Relaxed crystal structures

RbCuO (Cmcm), relaxed in HSE06:
{"group": "Cmcm", "cell": {"a": 5.497, "b": 10.439, "c": 5.084}, "sites": [["Rb", "4c", 0, 0.6972, 0.25], ["Cu", "4a", 0, 0, 0], ["O", "4c", 0, 0.1247, 0.25]]}
